Relaxed surfaces of MgTi3N4 (Cmmm)

Miller indices refer to the conventional cell with roughly a = 6.0 Å, b = 8.5 Å, c = 3.0 Å. A slab's termination, or an adsorbate's site, needn't be the most stable one. Unless it was free, the lattice is the bulk crystal's, which may come from another functional.

A (010) slab (3 Mg, 12 N and 9 Ti atoms), relaxed in r2SCAN with the first 12 atoms held:
24
Lattice="2.9952 0 0 0 6.0096 0 0 0 25.3172" pbc="T T F"
Mg 0 0 6.024
N 1.498 1.588 6.112
N 1.498 4.422 6.112
Ti 0 3.005 6.232
N 0 0 8.218
Ti 1.498 1.436 8.233
N 0 3.005 8.174
Ti 1.498 4.574 8.233
Ti 0 0 10.34
N 1.498 1.453 10.34
Mg 0 3.005 10.34
N 1.498 4.557 10.34
N 0 0 12.439
Ti 1.498 1.512 12.459
N 0 3.005 12.465
Ti 1.498 4.497 12.459
Mg 0 0 14.556
N 1.498 1.533 14.593
Ti 0 3.005 14.576
N 1.498 4.477 14.593
Ti 1.498 1.509 16.566
Ti 1.498 4.5 16.566
N 0 0 16.741
N 0 3.005 16.736

A (010) slab with H added as an adsorbate (1 H, 9 Mg, 36 N and 27 Ti atoms), relaxed in r2SCAN with the first 36 atoms held:
73
Lattice="2.9952 6.0096 0 -5.9904 6.0096 0 0 0 25.3172" pbc="T T F"
N 0 0 6.072
N -2.995 3.005 6.077
N 0 3.005 6.077
N -2.995 6.01 6.072
N 0 6.01 6.072
N -2.995 9.014 6.077
Ti -1.498 1.509 6.246
Ti -1.498 4.501 6.246
Ti 1.498 4.501 6.246
Ti -4.493 7.519 6.246
Ti -1.498 7.519 6.246
Ti -1.498 10.51 6.246
N -1.498 1.533 8.22
Ti -2.995 3.005 8.237
Ti 0 3.005 8.237
N -1.498 4.477 8.22
N 1.498 4.477 8.22
N -4.493 7.542 8.22
N -1.498 7.542 8.22
Ti -2.995 9.014 8.237
N -1.498 10.487 8.22
Mg 0 0 8.256
Mg -2.995 6.01 8.256
Mg 0 6.01 8.256
N -2.995 3.005 10.34
N 0 3.005 10.34
N -2.995 9.014 10.34
N 0 0 10.375
Ti -1.498 1.502 10.357
Ti -4.493 4.507 10.357
Ti -1.498 4.507 10.357
Ti 1.498 4.507 10.357
N -2.995 6.01 10.375
N 0 6.01 10.375
Ti -4.493 7.512 10.357
Ti -1.498 7.512 10.357
Mg -0.005 3.01 12.477
N -4.494 4.545 12.464
N -1.495 4.542 12.46
N 1.495 4.544 12.467
Ti -2.988 6 12.488
Ti 0.001 6.011 12.478
Ti 2.987 6.004 12.483
N -4.492 7.484 12.476
N -1.497 7.473 12.466
N 1.499 7.473 12.467
Mg -2.99 9.018 12.477
Mg 0 9.011 12.476
Ti -1.509 4.586 14.547
Ti -4.495 7.428 14.492
Ti -4.483 4.583 14.55
Ti 1.501 4.582 14.562
N -5.985 6.018 14.611
N -3.003 6.022 14.616
N 0.001 6.009 14.602
Ti -1.499 7.438 14.565
Ti 1.499 7.444 14.565
N 0 9.012 14.631
N 0.006 3.004 14.65
N -3.001 9.011 14.653
Ti -0.069 3.088 16.578
Ti -0.002 8.984 16.57
Ti -2.923 9.085 16.579
N -1.499 1.602 16.72
N -1.49 4.425 16.73
N 1.495 4.409 16.742
N -1.493 7.606 16.723
N -1.503 10.419 16.72
Mg -2.971 5.985 16.788
Mg 0.007 6.024 16.791
Mg 2.962 6 16.788
N -4.493 7.528 16.968
H -4.498 7.653 17.988

A (010) slab with H added as an adsorbate (1 H, 9 Mg, 36 N and 27 Ti atoms), relaxed in r2SCAN with the first 36 atoms held:
73
Lattice="2.9952 6.0096 0 -5.9904 6.0096 0 0 0 25.3172" pbc="T T F"
Mg 0 0 6.024
Mg -2.995 6.01 6.024
Mg 0 6.01 6.024
N -1.498 1.588 6.112
N -1.498 4.422 6.112
N 1.498 4.422 6.112
N -4.493 7.598 6.112
N -1.498 7.598 6.112
N -1.498 10.431 6.112
Ti -2.995 3.005 6.232
Ti 0 3.005 6.232
Ti -2.995 9.014 6.232
N 0 0 8.218
N -2.995 3.005 8.174
N 0 3.005 8.174
Ti -4.493 4.574 8.233
Ti -1.498 4.574 8.233
Ti 1.498 4.574 8.233
N -2.995 6.01 8.218
N 0 6.01 8.218
Ti -4.493 7.446 8.233
Ti -1.498 7.446 8.233
Ti 1.498 7.446 8.233
N -2.995 9.014 8.174
Ti 0 0 10.34
Mg -2.995 3.005 10.34
Mg 0 3.005 10.34
N -4.493 4.557 10.34
N -1.498 4.557 10.34
N 1.498 4.557 10.34
Ti -2.995 6.01 10.34
Ti 0 6.01 10.34
N -4.493 7.462 10.34
N -1.498 7.462 10.34
N 1.498 7.462 10.34
Mg -2.995 9.014 10.34
N 0 0 12.439
N -2.996 6.009 12.439
N 0.001 6.011 12.439
Ti -1.501 1.527 12.476
N -2.995 3.005 12.46
N 0 3.005 12.464
Ti -1.496 4.503 12.452
Ti 1.493 4.496 12.463
Ti -4.488 7.523 12.463
Ti -1.499 7.516 12.452
N -2.995 9.014 12.464
Ti -1.495 10.492 12.476
Mg -2.997 6.007 14.549
Mg 0.002 6.012 14.549
Mg 0 0 14.567
N -1.49 1.523 14.59
Ti -2.995 3.005 14.585
Ti -0.001 3.006 14.587
N -1.499 4.481 14.581
N 1.505 4.487 14.593
N -4.5 7.532 14.593
N -1.496 7.538 14.581
Ti -2.994 9.013 14.587
N -1.505 10.496 14.59
Ti -1.566 1.6 16.559
Ti 1.401 4.443 16.558
Ti -1.498 4.519 16.557
Ti -1.497 7.5 16.557
Ti -4.396 7.576 16.558
Ti -1.429 10.42 16.559
N -3 6.016 16.747
N 0.005 6.003 16.747
N -2.995 3.005 16.761
N -0.005 2.997 16.762
N -2.991 9.022 16.762
N 0 0 16.905
H 0 0 17.932

A (010) slab with H added as an adsorbate (1 H, 9 Mg, 36 N and 27 Ti atoms), relaxed in r2SCAN with the first 36 atoms held:
73
Lattice="2.9952 6.0096 0 -5.9904 6.0096 0 0 0 25.3172" pbc="T T F"
Mg 0 0 6.024
Mg -2.995 6.01 6.024
Mg 0 6.01 6.024
N -1.498 1.588 6.112
N -1.498 4.422 6.112
N 1.498 4.422 6.112
N -4.493 7.598 6.112
N -1.498 7.598 6.112
N -1.498 10.431 6.112
Ti -2.995 3.005 6.232
Ti 0 3.005 6.232
Ti -2.995 9.014 6.232
N 0 0 8.218
N -2.995 3.005 8.174
N 0 3.005 8.174
Ti -4.493 4.574 8.233
Ti -1.498 4.574 8.233
Ti 1.498 4.574 8.233
N -2.995 6.01 8.218
N 0 6.01 8.218
Ti -4.493 7.446 8.233
Ti -1.498 7.446 8.233
Ti 1.498 7.446 8.233
N -2.995 9.014 8.174
Ti 0 0 10.34
Mg -2.995 3.005 10.34
Mg 0 3.005 10.34
N -4.493 4.557 10.34
N -1.498 4.557 10.34
N 1.498 4.557 10.34
Ti -2.995 6.01 10.34
Ti 0 6.01 10.34
N -4.493 7.462 10.34
N -1.498 7.462 10.34
N 1.498 7.462 10.34
Mg -2.995 9.014 10.34
N -2.992 6.009 12.442
N -0.001 6.01 12.443
N 2.994 6.007 12.45
Ti 1.498 7.497 12.42
N -2.996 3.008 12.469
N 0 3.006 12.469
Ti -1.494 4.493 12.471
Ti 1.511 4.502 12.456
Ti -4.496 7.526 12.471
Ti -1.497 7.527 12.469
N -2.994 9.013 12.463
Ti -1.513 10.521 12.451
N -1.499 1.565 14.558
Ti -0.03 2.965 14.581
N -1.494 4.47 14.597
N 1.492 4.467 14.602
Mg -2.994 6.002 14.559
Mg 0.02 6.018 14.573
Mg 2.973 6.026 14.575
N -4.495 7.538 14.603
N -1.495 7.539 14.602
Ti -2.995 9.016 14.577
Ti 0.033 8.973 14.579
N -1.495 10.478 14.6
Ti -1.499 4.492 16.572
Ti 1.502 4.488 16.573
Ti -4.488 7.517 16.58
Ti -1.499 7.519 16.579
Ti -1.504 10.52 16.563
N 0.015 3.011 16.7
N -2.995 5.997 16.736
N 0.002 5.996 16.743
N -2.994 9.003 16.733
N -0.015 9.02 16.701
N -2.997 12.006 16.745
Ti 1.497 7.452 16.843
H -1.494 1.62 18.574

A (201) slab with H added as an adsorbate (1 H, 10 Mg, 40 N and 30 Ti atoms), relaxed in r2SCAN with the first 48 atoms held:
81
Lattice="-5.9941 5.9981 0 -6.002 -5.9981 0 0 0 23.2555" pbc="T T F"
Mg -4.527 -4.524 6.06
N -8.975 -2.975 6.133
N -6.042 -2.974 6.13
N -2.977 -2.975 6.133
N -6.053 -0.055 6.069
N -0.055 -0.055 6.069
N -8.972 -0.042 6.13
N -2.974 -0.042 6.13
Mg -4.523 1.474 6.06
N -6.038 3.024 6.13
Ti -7.486 -1.487 6.251
Ti -4.505 -1.514 6.27
Ti -1.488 -1.487 6.251
Ti -7.511 1.494 6.27
Ti -1.513 1.494 6.27
Ti -4.501 4.484 6.27
N -7.524 -1.525 8.19
N -4.496 -1.505 8.246
N -1.526 -1.525 8.19
N -7.502 1.503 8.246
N -1.504 1.503 8.246
N -4.492 4.493 8.246
N -4.489 -4.486 8.275
Ti -5.957 -3.041 8.279
Ti -3.02 -3.018 8.264
Ti -9.039 0.043 8.279
Mg -6.003 -0.005 8.27
Ti -3.041 0.043 8.279
Mg -0.005 -0.005 8.27
N -4.485 1.512 8.275
Ti -5.953 2.957 8.279
Ti -3.016 2.98 8.264
N -3.015 -3.013 10.345
N -3.011 2.985 10.345
N -5.978 -5.974 10.411
Ti -7.496 -4.494 10.378
Ti -4.497 -4.494 10.378
N -5.991 -2.998 10.378
Ti -10.493 -1.495 10.378
Mg -7.494 -1.495 10.378
Ti -4.495 -1.495 10.378
Mg -1.496 -1.495 10.378
N -8.996 0.009 10.378
N -5.974 0.024 10.411
N -2.998 0.009 10.378
Ti -7.492 1.504 10.378
Ti -4.493 1.504 10.378
N -5.988 3 10.378
Ti -5.973 -5.97 12.504
N -7.488 -4.492 12.508
N -4.508 -4.503 12.485
Mg -8.993 -2.983 12.491
Ti -5.947 -3.019 12.496
N -10.495 -1.479 12.513
N -4.497 -1.482 12.506
Ti -5.994 0.039 12.523
Ti -3.047 0.049 12.492
Ti -8.987 0.078 12.494
N -7.471 1.503 12.499
N -4.513 1.495 12.487
Ti -5.981 2.932 12.49
Mg -8.971 3.002 12.504
N -7.466 -1.463 12.57
N -1.467 -1.459 12.571
Ti -7.49 -4.476 14.491
Ti -10.477 -1.483 14.481
Ti -7.498 -1.498 14.522
Ti -4.476 -1.488 14.491
Ti -1.498 -1.487 14.514
N -6.021 -2.955 14.628
N -5.996 -0.05 14.591
N -8.965 -0.029 14.616
N -2.953 -0.012 14.627
N -0.019 -0.015 14.618
N -6.007 3.066 14.612
N -8.944 -2.937 14.684
N -2.945 -2.932 14.691
Mg -10.469 1.525 14.728
Mg -4.484 1.528 14.735
Ti -7.504 1.551 14.722
H -7.374 1.444 16.467
